Relaxed structures from a DFT study of these cases:
- tetrakis(dimethylamido)zirconium adsorbed on a full inhibitor layer of aniline (bound by aniline → C6H6N* + ½ H2; 2.0 per nm²) on bare W(110)
- the reaction Zr(NMe2)4 → C8H23N4Zr* + H* (by C-H scission; Zr(NMe2)4 = tetrakis(dimethylamido)zirconium) at a full inhibitor layer of aniline (bound by aniline → C6H6N* + ½ H2; 2.0 per nm²) on bare W(110)
- tetrakis(dimethylamido)zirconium adsorbed on a full inhibitor layer of aniline (bound by aniline → C6H6N* + ½ H2; 2.0 per nm²), less one molecule per cell, on bare W(110)
- the reaction Zr(NMe2)4 → C8H23N4Zr* + H* (by C-H scission; Zr(NMe2)4 = tetrakis(dimethylamido)zirconium) at a full inhibitor layer of aniline (bound by aniline → C6H6N* + ½ H2; 2.0 per nm²), less one molecule per cell, on bare W(110)

They can include metastable forms and reference structures, such as a clean host or a free molecule. Learned potentials proposed many of the starting structures, and made any amorphous part.

A slab (C26H42N7W84Zr), relaxed in r2SCAN+rVV10 with the first 42 atoms held:
160
Lattice="12.9382 0 0 -5.9863 11.47 0 0 0 27.5" pbc="T T F"
W 3.862 0.273 6
W 11.586 0.819 6
W 6.373 1.365 6
W 1.159 1.912 6
W 8.883 2.458 6
W 3.669 3.004 6
W -1.545 3.55 6
W 6.179 4.096 6
W 0.965 4.643 6
W 8.69 5.189 6
W 3.476 5.735 6
W -1.738 6.281 6
W 5.986 6.827 6
W 0.772 7.374 6
W 8.497 7.92 6
W 3.283 8.466 6
W -1.931 9.012 6
W 5.793 9.558 6
W 0.579 10.104 6
W -4.635 10.651 6
W 3.09 11.197 6
W 0 0 8.235
W 7.724 0.546 8.235
W 2.51 1.092 8.235
W 10.235 1.639 8.235
W 5.021 2.185 8.235
W -0.193 2.731 8.235
W 7.531 3.277 8.235
W 2.317 3.823 8.235
W 10.042 4.37 8.235
W 4.828 4.916 8.235
W -0.386 5.462 8.235
W 7.338 6.008 8.235
W 2.124 6.554 8.235
W -3.09 7.101 8.235
W 4.635 7.647 8.235
W -0.579 8.193 8.235
W 7.145 8.739 8.235
W 1.931 9.285 8.235
W -3.283 9.832 8.235
W 4.441 10.378 8.235
W -0.772 10.924 8.235
W 6.377 1.341 10.447
W 8.87 2.476 10.439
W -1.715 6.275 10.449
W 3.853 0.261 10.501
W 11.591 0.832 10.477
W 1.175 1.907 10.505
W 3.689 3.008 10.507
W -1.561 3.547 10.476
W 6.182 4.083 10.466
W 0.943 4.629 10.453
W 8.692 5.216 10.458
W 3.477 5.723 10.481
W 5.964 6.816 10.488
W 0.776 7.379 10.456
W 8.481 7.947 10.452
W 3.297 8.485 10.472
W -1.952 8.994 10.484
W 5.794 9.581 10.495
W 0.573 10.087 10.468
W -4.638 10.664 10.478
W 3.1 11.207 10.473
W 7.506 3.275 12.532
W 7.693 0.532 12.597
W -0.428 5.453 12.638
W 2.144 6.58 12.576
W -3.098 7.005 12.621
W 7.151 8.721 12.597
W 1.984 9.285 12.635
W -0.725 10.869 12.603
W 2.56 1.046 12.71
W 10.162 1.657 12.686
W 5.032 2.141 12.685
W -0.185 2.752 12.75
W 2.234 3.921 12.713
W 10.082 4.374 12.697
W 7.37 5.972 12.652
W 4.675 7.641 12.663
W -0.504 8.152 12.676
W 4.467 10.379 12.696
W 0.02 0.022 12.756
W 4.962 4.896 12.824
W -3.276 9.864 12.79
N 3.762 1.833 14.408
N 9.952 3.093 14.443
N -0.537 6.888 14.407
C 8.672 7.147 14.549
C 3.776 3.245 14.646
C 2.608 5.421 14.571
C 3.986 6.047 14.589
C -1.819 7.469 14.618
C -4.403 8.632 14.585
C 10.929 2.119 14.728
C 10.448 0.747 14.799
C 2.518 3.958 14.824
C -2.948 6.579 14.769
C 5.472 11.153 14.752
C 0.32 1.4 14.885
C -0.614 2.507 14.902
H 9.07 2.884 14.903
H 7.825 6.553 14.93
H 4.029 7.116 14.876
C -1.953 8.909 14.868
C 12.85 0.028 14.965
C 5.03 3.864 15.002
H 7.56 8.975 14.963
H 1.841 9.328 15.042
C -3.269 9.462 14.983
C 5.11 5.268 15.08
H 1.838 5.977 15.117
H 0.158 7.141 15.108
H 5.183 10.168 15.132
H 4.146 1.269 15.161
H 1.329 1.602 15.225
H -2.802 5.595 15.2
H 9.518 0.554 15.327
H 5.862 3.242 15.314
H -1.122 9.426 15.342
H -0.401 3.37 15.524
H 5.964 5.757 15.526
H -5.422 10.808 15.48
H 0.24 11.245 15.474
H 1.814 3.592 15.567
H -3.414 10.345 15.593
C 2.017 9.352 16.146
H 2.861 10.041 16.305
H 2.335 8.344 16.434
H 0.062 5.056 16.51
C 0.442 11.109 16.556
H 7.223 0.361 16.809
N 0.836 9.754 16.862
H -0.456 11.384 17.118
H -1.331 5.864 17.226
C -0.323 5.499 17.441
H 2.364 5.64 17.362
H -2.731 7.556 17.364
H -3.794 8.917 17.691
N 0.533 6.566 17.91
H -0.409 4.687 18.18
C 1.86 6.074 18.238
C -3.063 8.238 18.154
Zr 0.03 8.532 18.324
H 2.489 6.884 18.62
N -1.948 8.962 18.728
H -3.597 7.642 18.91
H 1.821 5.291 19.011
H 2.47 10.557 19.14
H -3.047 10.694 19.249
C -2.393 9.935 19.705
N 1.142 9.154 19.925
C 2.246 10.065 20.088
H -1.539 10.452 20.149
H 3.158 9.548 20.427
H -2.965 9.465 20.519
H 2.026 10.845 20.833
H -0.037 7.766 20.983
C 0.8 8.458 21.149
H 1.64 7.862 21.536
H 0.488 9.151 21.944

A slab (C26H42N7W84Zr), relaxed in r2SCAN+rVV10 with the first 42 atoms held:
160
Lattice="12.9382 0 0 -5.9863 11.47 0 0 0 27.5" pbc="T T F"
W 3.862 0.273 6
W 11.586 0.819 6
W 6.373 1.365 6
W 1.159 1.912 6
W 8.883 2.458 6
W 3.669 3.004 6
W -1.545 3.55 6
W 6.179 4.096 6
W 0.965 4.643 6
W 8.69 5.189 6
W 3.476 5.735 6
W -1.738 6.281 6
W 5.986 6.827 6
W 0.772 7.374 6
W 8.497 7.92 6
W 3.283 8.466 6
W -1.931 9.012 6
W 5.793 9.558 6
W 0.579 10.104 6
W -4.635 10.651 6
W 3.09 11.197 6
W 0 0 8.235
W 7.724 0.546 8.235
W 2.51 1.092 8.235
W 10.235 1.639 8.235
W 5.021 2.185 8.235
W -0.193 2.731 8.235
W 7.531 3.277 8.235
W 2.317 3.823 8.235
W 10.042 4.37 8.235
W 4.828 4.916 8.235
W -0.386 5.462 8.235
W 7.338 6.008 8.235
W 2.124 6.554 8.235
W -3.09 7.101 8.235
W 4.635 7.647 8.235
W -0.579 8.193 8.235
W 7.145 8.739 8.235
W 1.931 9.285 8.235
W -3.283 9.832 8.235
W 4.441 10.378 8.235
W -0.772 10.924 8.235
W 6.377 1.341 10.448
W 8.869 2.476 10.439
W -1.714 6.275 10.449
W 3.852 0.261 10.5
W 11.591 0.832 10.476
W 1.174 1.906 10.504
W 3.689 3.008 10.508
W -1.562 3.547 10.476
W 6.182 4.082 10.466
W 0.944 4.629 10.453
W 8.692 5.215 10.458
W 3.477 5.723 10.482
W 5.964 6.816 10.486
W 0.776 7.378 10.456
W 8.48 7.947 10.451
W 3.297 8.485 10.471
W -1.952 8.994 10.485
W 5.794 9.582 10.495
W 0.573 10.087 10.468
W -4.637 10.664 10.478
W 3.1 11.208 10.473
W 7.507 3.273 12.531
W 7.692 0.529 12.599
W -0.428 5.45 12.637
W 2.143 6.582 12.579
W -3.097 7.006 12.617
W 7.151 8.721 12.597
W 1.983 9.285 12.628
W -0.726 10.868 12.602
W 2.56 1.046 12.71
W 10.163 1.656 12.685
W 5.034 2.14 12.685
W 2.234 3.921 12.712
W 10.082 4.374 12.7
W 7.369 5.971 12.65
W 4.675 7.641 12.662
W -0.501 8.151 12.682
W 4.464 10.379 12.696
W 0.021 0.02 12.756
W -0.185 2.75 12.75
W 4.961 4.893 12.825
W -3.275 9.863 12.793
N 3.762 1.836 14.404
N 9.951 3.089 14.443
N -0.54 6.877 14.405
C 8.668 7.139 14.539
C 3.775 3.249 14.641
C 2.604 5.422 14.569
C 3.982 6.049 14.59
C -1.822 7.456 14.617
C -4.405 8.624 14.583
C 10.929 2.115 14.728
C 5.469 11.149 14.748
C 10.447 0.744 14.797
C 2.514 3.959 14.822
C -2.953 6.566 14.758
C 0.319 1.394 14.887
C -0.614 2.503 14.9
H 9.069 2.877 14.903
H 7.82 6.544 14.918
H 4.021 7.117 14.878
C -1.955 8.893 14.877
C 12.848 0.022 14.962
C 5.027 3.868 15.003
H 7.558 8.967 14.963
C -3.27 9.45 14.987
C 5.105 5.271 15.082
H 1.833 5.978 15.113
H 0.15 7.121 15.114
H 1.878 9.669 15.137
H 5.178 10.165 15.131
H 4.141 1.272 15.161
H 1.328 1.597 15.226
H -2.811 5.583 15.194
H 9.517 0.551 15.324
H 5.858 3.246 15.319
H -1.121 9.41 15.345
H -0.399 3.365 15.522
H 5.958 5.761 15.529
H -5.424 10.801 15.477
H 0.118 11.372 15.509
H 1.815 3.593 15.57
H -3.416 10.332 15.598
C 1.961 9.572 16.244
H 0.084 5.051 16.481
H 2.274 8.545 16.455
H 2.776 10.248 16.551
C 0.267 11.226 16.599
H 6.992 0.514 16.908
N 0.714 9.887 16.899
H -0.674 11.442 17.116
H -1.334 5.81 17.199
H 2.376 5.76 17.301
H -2.753 7.509 17.305
C -0.306 5.5 17.406
H -3.886 8.803 17.666
N 0.504 6.619 17.831
C -3.123 8.148 18.113
H -0.34 4.704 18.167
C 1.853 6.196 18.166
Zr -0.064 8.565 18.283
H 2.448 7.042 18.523
N -2.051 8.91 18.719
H -3.631 7.502 18.846
H 1.851 5.434 18.961
H 2.126 10.786 19.248
H -3.241 10.554 19.316
C -2.549 9.809 19.738
N 1.005 9.161 19.922
C 1.999 10.181 20.147
H -1.724 10.346 20.213
H 2.978 9.748 20.407
H -3.099 9.269 20.524
H 0.046 7.542 20.866
H 1.716 10.851 20.973
C 0.794 8.317 21.08
H 1.715 7.801 21.389
H 0.426 8.889 21.946

A slab (C26H42N7W84Zr), relaxed in r2SCAN+rVV10 with the first 42 atoms held:
160
Lattice="12.9382 0 0 -5.9863 11.47 0 0 0 27.5" pbc="T T F"
W 3.862 0.273 6
W 11.586 0.819 6
W 6.373 1.365 6
W 1.159 1.912 6
W 8.883 2.458 6
W 3.669 3.004 6
W -1.545 3.55 6
W 6.179 4.096 6
W 0.965 4.643 6
W 8.69 5.189 6
W 3.476 5.735 6
W -1.738 6.281 6
W 5.986 6.827 6
W 0.772 7.374 6
W 8.497 7.92 6
W 3.283 8.466 6
W -1.931 9.012 6
W 5.793 9.558 6
W 0.579 10.104 6
W -4.635 10.651 6
W 3.09 11.197 6
W 0 0 8.235
W 7.724 0.546 8.235
W 2.51 1.092 8.235
W 10.235 1.639 8.235
W 5.021 2.185 8.235
W -0.193 2.731 8.235
W 7.531 3.277 8.235
W 2.317 3.823 8.235
W 10.042 4.37 8.235
W 4.828 4.916 8.235
W -0.386 5.462 8.235
W 7.338 6.008 8.235
W 2.124 6.554 8.235
W -3.09 7.101 8.235
W 4.635 7.647 8.235
W -0.579 8.193 8.235
W 7.145 8.739 8.235
W 1.931 9.285 8.235
W -3.283 9.832 8.235
W 4.441 10.378 8.235
W -0.772 10.924 8.235
W 6.366 1.345 10.437
W 8.869 2.472 10.439
W -1.712 6.274 10.45
W 3.849 0.259 10.493
W 11.587 0.825 10.483
W 1.174 1.905 10.497
W 3.688 3.007 10.501
W -1.565 3.548 10.473
W 6.183 4.083 10.455
W 0.943 4.629 10.452
W 8.695 5.219 10.454
W 3.479 5.728 10.479
W 5.963 6.819 10.487
W 0.785 7.386 10.457
W 8.487 7.951 10.457
W 3.297 8.498 10.484
W -1.956 8.99 10.481
W 5.796 9.581 10.511
W 0.568 10.085 10.464
W -4.641 10.66 10.483
W 3.093 11.198 10.488
W 7.513 3.276 12.528
W 7.663 0.554 12.58
W -0.42 5.451 12.632
W 7.395 5.95 12.632
W 2.17 6.566 12.572
W -3.098 7.005 12.627
W 4.713 7.609 12.648
W 7.144 8.736 12.626
W -0.747 10.865 12.573
W 0.023 0.019 12.741
W 2.561 1.042 12.709
W 10.17 1.665 12.685
W 5.016 2.161 12.669
W -0.185 2.759 12.746
W 2.256 3.913 12.697
W 10.093 4.374 12.704
W -0.501 8.166 12.666
W 2.002 9.281 12.73
W 4.989 4.891 12.828
W -3.298 9.858 12.808
W 4.387 10.481 12.793
H 5.838 8.281 13.958
N 3.787 1.793 14.41
N 10.022 3.077 14.435
N -0.512 6.864 14.391
C 2.636 5.378 14.572
C 4.005 6.002 14.608
C 8.701 7.174 14.583
C -1.785 7.461 14.61
C -4.362 8.661 14.648
H 1.957 8.7 14.58
C 11.055 2.132 14.653
C 3.81 3.201 14.654
H 7.672 0.679 14.829
C 10.578 0.74 14.784
C 0.431 1.436 14.84
C 2.554 3.915 14.81
C -2.925 6.591 14.783
C 2.755 9.57 14.82
C 5.603 11.159 14.839
C -0.505 2.546 14.896
H 4.037 7.055 14.904
C -1.89 8.903 14.854
C 0.033 0.067 14.963
H 9.178 2.857 14.956
C 5.07 3.818 14.983
H 7.854 6.581 14.963
C -3.198 9.472 15.002
H 1.45 1.636 15.148
C 5.147 5.229 15.068
H 1.861 5.921 15.125
H 0.196 7.118 15.076
H 7.655 9.018 15.112
H 4.184 1.224 15.153
H -2.783 5.609 15.219
H 3.599 8.966 15.185
H 0.393 11.001 15.227
H 5.909 3.199 15.283
H -1.055 9.41 15.328
H 5.338 10.222 15.323
H 9.687 0.586 15.38
H -5.256 10.856 15.424
H 1.835 3.548 15.537
H 5.998 5.717 15.521
H -0.312 3.39 15.553
H -3.315 10.344 15.634
C 1.345 11.404 15.605
N 2.33 10.405 15.871
H 6.009 8.158 16.421
H 7.136 0.525 16.507
H 4.486 7.436 16.954
H -0.132 7.716 17.183
C 5.351 8.019 17.295
H 1.632 5.992 17.608
H 6.769 10.285 17.584
H 0.16 9.373 17.731
Zr 2.921 9.672 17.767
H 9.904 0.755 17.866
N 4.935 9.276 17.88
H 5.891 7.389 18.019
C 0.327 8.316 17.984
N 1.741 8.038 18.141
H 8.526 1.781 18.276
C 1.998 6.643 18.417
C 6.055 10.036 18.384
H 3.068 6.463 18.534
C 9.159 0.961 18.649
H 5.717 10.972 18.833
H -0.237 8.111 18.906
N 2.394 11.244 18.948
H 6.605 9.475 19.153
H 1.501 6.32 19.343
H 6.63 0.793 19.549
H 9.705 1.332 19.527
C 7.327 0.018 19.903
H 0.771 10.574 20.083
H 7.727 0.359 20.868

A slab (C26H42N7W84Zr), relaxed in r2SCAN+rVV10 with the first 42 atoms held:
160
Lattice="12.9382 0 0 -5.9863 11.47 0 0 0 27.5" pbc="T T F"
W 3.862 0.273 6
W 11.586 0.819 6
W 6.373 1.365 6
W 1.159 1.912 6
W 8.883 2.458 6
W 3.669 3.004 6
W -1.545 3.55 6
W 6.179 4.096 6
W 0.965 4.643 6
W 8.69 5.189 6
W 3.476 5.735 6
W -1.738 6.281 6
W 5.986 6.827 6
W 0.772 7.374 6
W 8.497 7.92 6
W 3.283 8.466 6
W -1.931 9.012 6
W 5.793 9.558 6
W 0.579 10.104 6
W -4.635 10.651 6
W 3.09 11.197 6
W 0 0 8.235
W 7.724 0.546 8.235
W 2.51 1.092 8.235
W 10.235 1.639 8.235
W 5.021 2.185 8.235
W -0.193 2.731 8.235
W 7.531 3.277 8.235
W 2.317 3.823 8.235
W 10.042 4.37 8.235
W 4.828 4.916 8.235
W -0.386 5.462 8.235
W 7.338 6.008 8.235
W 2.124 6.554 8.235
W -3.09 7.101 8.235
W 4.635 7.647 8.235
W -0.579 8.193 8.235
W 7.145 8.739 8.235
W 1.931 9.285 8.235
W -3.283 9.832 8.235
W 4.441 10.378 8.235
W -0.772 10.924 8.235
W 6.366 1.346 10.437
W 8.868 2.472 10.439
W -1.712 6.274 10.449
W 3.849 0.258 10.493
W 11.587 0.823 10.487
W 1.175 1.906 10.496
W 3.688 3.007 10.501
W -1.565 3.548 10.471
W 6.183 4.083 10.456
W 0.944 4.629 10.452
W 8.695 5.219 10.453
W 3.478 5.727 10.478
W 5.963 6.82 10.487
W 0.785 7.385 10.457
W 8.486 7.951 10.455
W 3.298 8.5 10.486
W -1.956 8.99 10.481
W 5.796 9.581 10.512
W 0.568 10.085 10.464
W -4.64 10.66 10.483
W 3.095 11.199 10.491
W 7.514 3.277 12.528
W 7.662 0.554 12.581
W -0.419 5.451 12.631
W 7.394 5.952 12.632
W 2.171 6.563 12.575
W -3.099 7.004 12.624
W 4.711 7.605 12.643
W 7.142 8.738 12.624
W -0.745 10.865 12.573
W 0.027 0.018 12.737
W 2.561 1.043 12.709
W 10.17 1.665 12.683
W 5.017 2.16 12.672
W -0.186 2.762 12.741
W 2.258 3.913 12.696
W 10.092 4.374 12.703
W -0.5 8.164 12.67
W 2.002 9.274 12.716
W 4.99 4.892 12.828
W -3.296 9.857 12.806
W 4.365 10.49 12.829
H 5.832 8.289 13.95
N 3.786 1.787 14.411
N 10.037 3.074 14.43
N -0.518 6.858 14.39
C 11.081 2.138 14.633
C 2.639 5.374 14.576
C 4.008 5.999 14.616
C 8.696 7.174 14.578
C -1.79 7.457 14.605
C -4.365 8.661 14.647
H 2.075 8.733 14.592
C 3.812 3.195 14.656
H 7.723 0.663 14.839
C 10.606 0.74 14.769
C 0.454 1.447 14.833
C 2.556 3.911 14.809
C -2.931 6.589 14.777
C -1.894 8.901 14.847
C 2.88 9.585 14.799
C 5.634 11.163 14.847
C -0.485 2.555 14.893
H 4.04 7.046 14.93
C 0.06 0.079 14.962
H 9.202 2.853 14.966
C 5.073 3.811 14.98
H 7.849 6.581 14.956
C -3.201 9.47 15.001
H 1.473 1.648 15.138
C 5.15 5.221 15.066
H 1.864 5.914 15.13
H 0.186 7.113 15.077
H 7.652 9.019 15.111
H 4.187 1.218 15.152
H -2.789 5.607 15.215
H 3.714 8.969 15.166
H 5.911 3.191 15.281
H -1.06 9.411 15.319
H 5.378 10.233 15.347
H 0.492 10.946 15.277
H 9.723 0.603 15.38
H -5.222 10.869 15.413
H 1.837 3.544 15.535
H 6 5.707 15.524
H -0.297 3.399 15.55
H -3.313 10.338 15.641
C 1.437 11.383 15.628
N 2.454 10.408 15.876
H 6.119 7.979 16.437
H 7.233 0.502 16.533
H 0.422 8.624 16.991
H 4.576 7.394 17.078
H 0.781 6.903 17.26
C 5.484 7.949 17.339
H 7.094 10.066 17.48
H 10.276 0.858 17.65
C 0.733 7.893 17.744
N 5.164 9.274 17.826
Zr 3.181 9.858 17.764
H 6.02 7.355 18.095
H 9.021 1.987 18.166
N 2.008 8.265 18.315
C 6.343 9.975 18.28
C 9.639 1.139 18.503
H -0.06 7.836 18.503
H 6.093 10.985 18.613
H 2.604 6.284 18.774
N 8.83 0.019 18.943
H 6.826 9.453 19.119
H 10.308 1.507 19.294
C 2.493 7.27 19.251
H 3.471 7.558 19.65
H 7.269 1.167 19.781
C 7.961 0.353 20.045
H 1.809 7.148 20.103
H 1.382 10.954 20.334
H 8.531 0.686 20.924

A slab (C20H36N6W84Zr), relaxed in r2SCAN+rVV10 with the first 42 atoms held:
147
Lattice="12.9382 0 0 -5.9863 11.47 0 0 0 27.5" pbc="T T F"
W 3.862 0.273 6
W 11.586 0.819 6
W 6.373 1.365 6
W 1.159 1.912 6
W 8.883 2.458 6
W 3.669 3.004 6
W -1.545 3.55 6
W 6.179 4.096 6
W 0.965 4.643 6
W 8.69 5.189 6
W 3.476 5.735 6
W -1.738 6.281 6
W 5.986 6.827 6
W 0.772 7.374 6
W 8.497 7.92 6
W 3.283 8.466 6
W -1.931 9.012 6
W 5.793 9.558 6
W 0.579 10.104 6
W -4.635 10.651 6
W 3.09 11.197 6
W 0 0 8.235
W 7.724 0.546 8.235
W 2.51 1.092 8.235
W 10.235 1.639 8.235
W 5.021 2.185 8.235
W -0.193 2.731 8.235
W 7.531 3.277 8.235
W 2.317 3.823 8.235
W 10.042 4.37 8.235
W 4.828 4.916 8.235
W -0.386 5.462 8.235
W 7.338 6.008 8.235
W 2.124 6.554 8.235
W -3.09 7.101 8.235
W 4.635 7.647 8.235
W -0.579 8.193 8.235
W 7.145 8.739 8.235
W 1.931 9.285 8.235
W -3.283 9.832 8.235
W 4.441 10.378 8.235
W -0.772 10.924 8.235
W 8.866 2.479 10.433
W 0.937 4.638 10.446
W 0.773 7.373 10.434
W 3.863 0.288 10.502
W 11.593 0.823 10.47
W 6.37 1.319 10.454
W 1.17 1.904 10.497
W 3.691 3.002 10.486
W -1.576 3.543 10.47
W 6.183 4.082 10.461
W 8.703 5.224 10.489
W 3.466 5.735 10.457
W -1.745 6.279 10.469
W 5.971 6.817 10.487
W 8.501 7.923 10.475
W 3.29 8.468 10.486
W -1.93 9.016 10.493
W 5.801 9.568 10.492
W 0.577 10.093 10.467
W -4.623 10.669 10.467
W 3.1 11.2 10.466
W 7.704 0.54 12.57
W 5.064 2.157 12.648
W 7.474 3.277 12.556
W -0.42 5.436 12.592
W 7.354 5.989 12.61
W -0.567 8.134 12.584
W 7.185 8.706 12.597
W 1.945 9.292 12.615
W -3.263 9.862 12.619
W 10.164 1.638 12.663
W -0.219 2.709 12.737
W 2.212 3.867 12.656
W 10.088 4.377 12.684
W 4.809 4.925 12.736
W 2.102 6.581 12.67
W 4.69 7.631 12.667
W 4.457 10.366 12.693
W -5.954 11.455 12.738
W 2.602 1.087 12.757
W -3.053 7.141 12.874
W -0.725 10.809 12.868
N 3.903 2.291 14.386
N 9.954 3.045 14.399
C 3.627 3.708 14.534
C 10.939 2.072 14.681
C 4.16 6.108 14.723
C 5.468 11.098 14.738
C 10.449 0.696 14.765
C 0.32 1.322 14.831
C 2.214 3.965 14.796
C 1.789 5.351 14.759
C 2.724 6.438 14.838
H 1.264 9.11 14.835
C -0.601 2.458 14.875
H 9.084 2.849 14.89
C 4.631 4.724 14.873
H 7.634 6.227 14.916
N -0.37 10.455 15.001
C 6.855 11.427 14.95
H 1.338 1.517 15.146
H 0.78 5.519 15.127
H 4.835 6.87 15.13
N -3.345 7.073 15.056
H 7.678 8.014 15.15
H 5.165 10.111 15.098
H 1.706 10.81 15.232
H 9.536 0.518 15.326
H 4.156 1.84 15.254
H 5.516 4.479 15.447
C 8.173 7.074 15.416
H 2.462 7.305 15.433
Zr -2.248 9.106 15.443
C 0.966 10.014 15.399
H -5.394 10.699 15.361
H 1.694 3.283 15.456
H -1.741 5.759 15.48
H -0.391 3.28 15.558
H 0.033 7.224 15.619
H 9.601 5.044 15.652
H 5.86 0.924 15.825
C -2.756 5.956 15.817
H 4.205 0.27 15.861
C 5.258 0.015 15.975
H 2.492 0.655 16.486
H 8.024 6.889 16.487
H 0.988 9.74 16.461
C -0.062 7.352 16.705
N -3.54 10.038 16.797
H -2.746 6.183 16.892
N -1.082 8.325 16.998
H -0.574 11.13 17.003
H -0.283 6.365 17.143
H 0.923 7.657 17.091
C -3.788 11.394 17.238
H 1.134 0.095 17.446
H -3.783 8.114 17.647
H 7.678 9.102 17.628
C -4.167 9.131 17.748
H 2.752 0.147 18.165
C -1.071 8.662 18.402
H -1.753 9.484 18.615
H -0.062 8.967 18.726
H -3.962 9.444 18.782
H -1.355 7.806 19.035

A slab (C20H36N6W84Zr), relaxed in r2SCAN+rVV10 with the first 42 atoms held:
147
Lattice="12.9382 0 0 -5.9863 11.47 0 0 0 27.5" pbc="T T F"
W 3.862 0.273 6
W 11.586 0.819 6
W 6.373 1.365 6
W 1.159 1.912 6
W 8.883 2.458 6
W 3.669 3.004 6
W -1.545 3.55 6
W 6.179 4.096 6
W 0.965 4.643 6
W 8.69 5.189 6
W 3.476 5.735 6
W -1.738 6.281 6
W 5.986 6.827 6
W 0.772 7.374 6
W 8.497 7.92 6
W 3.283 8.466 6
W -1.931 9.012 6
W 5.793 9.558 6
W 0.579 10.104 6
W -4.635 10.651 6
W 3.09 11.197 6
W 0 0 8.235
W 7.724 0.546 8.235
W 2.51 1.092 8.235
W 10.235 1.639 8.235
W 5.021 2.185 8.235
W -0.193 2.731 8.235
W 7.531 3.277 8.235
W 2.317 3.823 8.235
W 10.042 4.37 8.235
W 4.828 4.916 8.235
W -0.386 5.462 8.235
W 7.338 6.008 8.235
W 2.124 6.554 8.235
W -3.09 7.101 8.235
W 4.635 7.647 8.235
W -0.579 8.193 8.235
W 7.145 8.739 8.235
W 1.931 9.285 8.235
W -3.283 9.832 8.235
W 4.441 10.378 8.235
W -0.772 10.924 8.235
W 8.872 2.469 10.444
W 0.95 4.66 10.422
W 0.772 7.375 10.434
W 3.859 0.285 10.503
W 11.592 0.802 10.472
W 6.369 1.313 10.464
W 1.166 1.91 10.477
W 3.692 3 10.482
W -1.575 3.542 10.471
W 6.187 4.078 10.465
W 8.701 5.217 10.501
W 3.468 5.734 10.456
W -1.748 6.279 10.47
W 5.971 6.811 10.494
W 8.494 7.92 10.487
W 3.292 8.47 10.5
W -1.935 9.016 10.498
W 5.808 9.556 10.484
W 0.577 10.095 10.473
W -4.626 10.664 10.46
W 3.11 11.201 10.478
W 7.708 0.52 12.588
W 5.05 2.153 12.65
W -0.201 2.758 12.575
W 7.466 3.269 12.56
W 2.217 3.841 12.63
W -0.429 5.429 12.594
W 7.341 5.983 12.619
W -0.589 8.133 12.585
W 7.139 8.733 12.601
W 1.92 9.273 12.617
W -3.293 9.877 12.618
W 0.016 0.021 12.724
W 10.17 1.626 12.681
W 10.082 4.362 12.696
W 2.084 6.561 12.675
W 4.667 7.601 12.675
W 2.576 1.075 12.767
W 4.801 4.905 12.75
W 4.435 10.32 12.799
W -3.074 7.138 12.87
W -0.729 10.795 12.883
N 3.862 2.242 14.385
N 9.82 3.011 14.43
C 11.907 1.733 14.52
C 3.57 3.654 14.552
H -0.495 2.682 14.749
C 4.092 6.066 14.735
C 9.733 0.59 14.809
C 10.483 1.822 14.802
H 8.87 2.964 14.804
C 2.155 3.906 14.787
C 1.725 5.294 14.761
H 1.11 8.91 14.82
C 12.623 0.498 14.852
C 4.568 4.681 14.884
H 7.575 6.271 14.942
C 2.653 6.386 14.853
C 5.864 10.756 14.894
N -0.393 10.395 15.022
C 4.407 10.756 14.965
H 8.692 0.665 15.127
H 0.71 5.456 15.117
N -3.384 7.07 15.051
H 7.669 8.058 15.144
H 4.137 1.783 15.244
H 4.759 6.83 15.152
H 1.709 10.545 15.242
H 6.356 9.876 15.295
H 0.588 0.564 15.431
H 1.602 3.178 15.372
C 8.139 7.111 15.425
Zr -2.296 9.096 15.44
C 0.902 9.826 15.403
H 5.449 4.444 15.468
H -1.827 5.693 15.467
H 2.383 7.244 15.458
H 9.488 5.047 15.649
H 3.943 10.018 15.611
H -0.108 7.081 15.705
H 5.98 0.864 15.805
C -2.831 5.934 15.809
H 4.302 0.296 15.96
C -0.642 11.457 16.001
H 2.407 0.679 16.236
H 7.998 6.95 16.502
H 0.905 9.54 16.461
N -3.572 10.103 16.742
C -0.2 7.262 16.783
H -2.81 6.164 16.882
N -1.178 8.293 17.025
H -0.447 11.102 17.021
C 2.192 0.021 17.082
H 0.797 7.54 17.157
H -0.466 6.308 17.265
H 1.15 0.199 17.379
H 7.63 9.252 17.625
H -3.853 8.233 17.69
C -4.214 9.263 17.742
H 2.823 0.335 17.931
C -1.14 8.705 18.41
H -1.788 9.562 18.585
H -0.117 8.988 18.711
H -3.999 9.62 18.759
H -1.45 7.894 19.089
